Relaxed structures: Im-3m Cr(110) on Imma BaAg2(011)

7 cells of Cr(110) on 3 of BaAg2(011), with [1-11] along [100]; the film is strained by +3.7% and −4.0% in the plane and +0.1% along its normal. The learned potential PET-MAD placed the film on the substrate, for up to three pairs of terminations. DFT then relaxed up to 6 Å on each side of the interface, with the rest of the substrate held and the rest of the film rigid, and the same atoms of each slab alone.

The interface (Ag24Ba12Cr84), relaxed in r2SCAN+rVV10:
120
Lattice="4.9495 0 0 -2.4748 17.3439 0 0 0 35.84" pbc="T T F"
Ba 0.002 2.184 6.714
Ba 2.477 7.965 6.714
Ba 0.002 13.746 6.714
Ag 0.004 5.672 7.149
Ag 2.479 11.453 7.149
Ag 0.004 17.235 7.149
Ag 2.479 4.563 7.766
Ag 0.004 10.345 7.766
Ag 2.479 16.126 7.766
Ag 2.478 2.035 9.073
Ag 0.003 7.817 9.073
Ag 2.478 13.598 9.073
Ag 0.003 0.983 10.053
Ag 2.478 6.764 10.053
Ag 0.003 12.546 10.053
Ba -0.002 4.423 10.172
Ba 2.472 10.204 10.172
Ba -0.002 15.985 10.172
Ag 2.456 5.179 12.376
Ag 0.02 10.946 12.382
Ag 2.484 16.714 12.37
Ba 2.49 13.35 12.737
Ba 2.471 1.799 12.796
Ba -0.001 7.597 12.791
Ag -0.026 4.154 13.553
Ag 2.523 9.911 13.613
Ag 0.007 15.646 13.619
Ba 2.397 5.238 15.69
Ba 0.139 11.118 15.692
Ba 2.496 16.875 15.653
Ag -0.263 2.867 16.027
Ag 0.046 7.47 16.348
Ag 2.519 8.81 16.255
Ag 2.814 13.544 16.251
Ag 0.318 14.583 16.256
Ag 2.221 1.773 16.423
Cr -0.459 5.6 18.615
Cr 3.059 10.544 18.623
Cr -0.156 13.014 18.638
Cr -0.858 15.503 18.639
Cr 1.638 15.467 18.648
Cr 3.462 0.636 18.658
Cr 0.968 0.653 18.682
Cr 0.309 3.134 18.664
Cr 2.78 3.169 18.668
Cr 1.313 8.078 18.702
Cr 3.764 8.08 18.676
Cr 2.306 12.979 18.727
Cr 2.011 5.629 18.776
Cr 0.587 10.517 18.757
Cr 1.849 1.882 20.777
Cr 4.322 1.874 20.772
Cr 1.14 4.357 20.781
Cr 3.622 4.356 20.777
Cr 0.407 6.845 20.794
Cr 2.895 6.837 20.793
Cr -0.294 9.309 20.792
Cr 2.192 9.303 20.797
Cr -1.013 11.787 20.78
Cr 1.463 11.784 20.787
Cr -1.716 14.267 20.776
Cr 0.754 14.262 20.776
Cr 0.067 16.741 20.762
Cr 2.54 16.739 20.769
Cr 0.952 0.635 22.879
Cr 3.426 0.637 22.878
Cr 0.246 3.114 22.881
Cr 2.722 3.115 22.883
Cr -0.464 5.591 22.884
Cr 2.011 5.592 22.884
Cr 1.301 8.071 22.891
Cr 3.776 8.072 22.894
Cr 0.592 10.55 22.886
Cr 3.067 10.552 22.887
Cr -0.119 13.028 22.884
Cr 2.357 13.029 22.883
Cr -0.821 15.505 22.878
Cr 1.652 15.507 22.88
Cr 1.832 1.877 24.987
Cr 4.307 1.877 24.987
Cr 1.125 4.355 24.987
Cr 3.6 4.355 24.987
Cr 0.418 6.832 24.987
Cr 2.893 6.832 24.987
Cr -0.289 9.31 24.987
Cr 2.185 9.31 24.987
Cr -0.996 11.788 24.987
Cr 1.478 11.788 24.987
Cr -1.703 14.266 24.987
Cr 0.771 14.266 24.987
Cr 0.064 16.743 24.987
Cr 2.539 16.743 24.987
Cr 0.948 0.638 27.076
Cr 3.423 0.638 27.076
Cr 0.241 3.116 27.076
Cr 2.716 3.116 27.076
Cr -0.466 5.594 27.076
Cr 2.009 5.594 27.076
Cr 1.302 8.071 27.076
Cr 3.776 8.071 27.076
Cr 0.594 10.549 27.076
Cr 3.069 10.549 27.076
Cr -0.112 13.027 27.076
Cr 2.362 13.027 27.076
Cr -0.82 15.504 27.076
Cr 1.655 15.504 27.076
Cr 1.832 1.877 29.166
Cr 4.307 1.877 29.166
Cr 1.125 4.355 29.166
Cr 3.6 4.355 29.166
Cr 0.418 6.832 29.166
Cr 2.893 6.832 29.166
Cr -0.289 9.31 29.166
Cr 2.185 9.31 29.166
Cr -0.996 11.788 29.166
Cr 1.478 11.788 29.166
Cr -1.703 14.266 29.166
Cr 0.771 14.266 29.166
Cr 0.064 16.743 29.166
Cr 2.539 16.743 29.166

The strained slab of Im-3m Cr(110) alone (Cr84), relaxed in r2SCAN+rVV10:
84
Lattice="4.9495 0 0 -2.4748 17.3439 0 0 0 24" pbc="T T F"
Cr 0.949 0.638 6.776
Cr 3.424 0.638 6.776
Cr 0.242 3.115 6.776
Cr 2.717 3.115 6.776
Cr -0.465 5.593 6.776
Cr 2.01 5.593 6.776
Cr 1.303 8.071 6.776
Cr 3.777 8.071 6.776
Cr 0.595 10.548 6.776
Cr 3.07 10.548 6.776
Cr -0.111 13.026 6.776
Cr 2.363 13.026 6.776
Cr -0.819 15.504 6.776
Cr 1.656 15.504 6.776
Cr 1.833 1.876 8.866
Cr 4.308 1.876 8.866
Cr 1.126 4.354 8.866
Cr 3.601 4.354 8.866
Cr 0.419 6.832 8.866
Cr 2.893 6.832 8.866
Cr -0.288 9.309 8.866
Cr 2.186 9.309 8.866
Cr -0.995 11.787 8.866
Cr 1.479 11.787 8.866
Cr -1.702 14.265 8.866
Cr 0.772 14.265 8.866
Cr 0.065 16.743 8.866
Cr 2.54 16.743 8.866
Cr 0.949 0.638 10.955
Cr 3.424 0.638 10.955
Cr 0.242 3.115 10.955
Cr 2.717 3.115 10.955
Cr -0.465 5.593 10.955
Cr 2.01 5.593 10.955
Cr 1.303 8.071 10.955
Cr 3.777 8.071 10.955
Cr 0.595 10.548 10.955
Cr 3.07 10.548 10.955
Cr -0.111 13.026 10.955
Cr 2.363 13.026 10.955
Cr -0.819 15.504 10.955
Cr 1.656 15.504 10.955
Cr 1.833 1.876 13.045
Cr 4.308 1.876 13.045
Cr 1.126 4.354 13.045
Cr 3.601 4.354 13.045
Cr 0.419 6.832 13.045
Cr 2.893 6.832 13.045
Cr -0.288 9.309 13.045
Cr 2.186 9.309 13.045
Cr -0.995 11.787 13.045
Cr 1.479 11.787 13.045
Cr -1.702 14.265 13.045
Cr 0.772 14.265 13.045
Cr 0.065 16.743 13.045
Cr 2.54 16.743 13.045
Cr 0.949 0.638 15.134
Cr 3.424 0.638 15.134
Cr 0.242 3.115 15.134
Cr 2.717 3.115 15.134
Cr -0.465 5.593 15.134
Cr 2.01 5.593 15.134
Cr 1.303 8.071 15.134
Cr 3.777 8.071 15.134
Cr 0.595 10.548 15.134
Cr 3.07 10.548 15.134
Cr -0.111 13.026 15.134
Cr 2.363 13.026 15.134
Cr -0.819 15.504 15.134
Cr 1.656 15.504 15.134
Cr 1.833 1.876 17.224
Cr 4.308 1.876 17.224
Cr 1.126 4.354 17.224
Cr 3.601 4.354 17.224
Cr 0.419 6.832 17.224
Cr 2.893 6.832 17.224
Cr -0.288 9.309 17.224
Cr 2.186 9.309 17.224
Cr -0.995 11.787 17.224
Cr 1.479 11.787 17.224
Cr -1.702 14.265 17.224
Cr 0.772 14.265 17.224
Cr 0.065 16.743 17.224
Cr 2.54 16.743 17.224
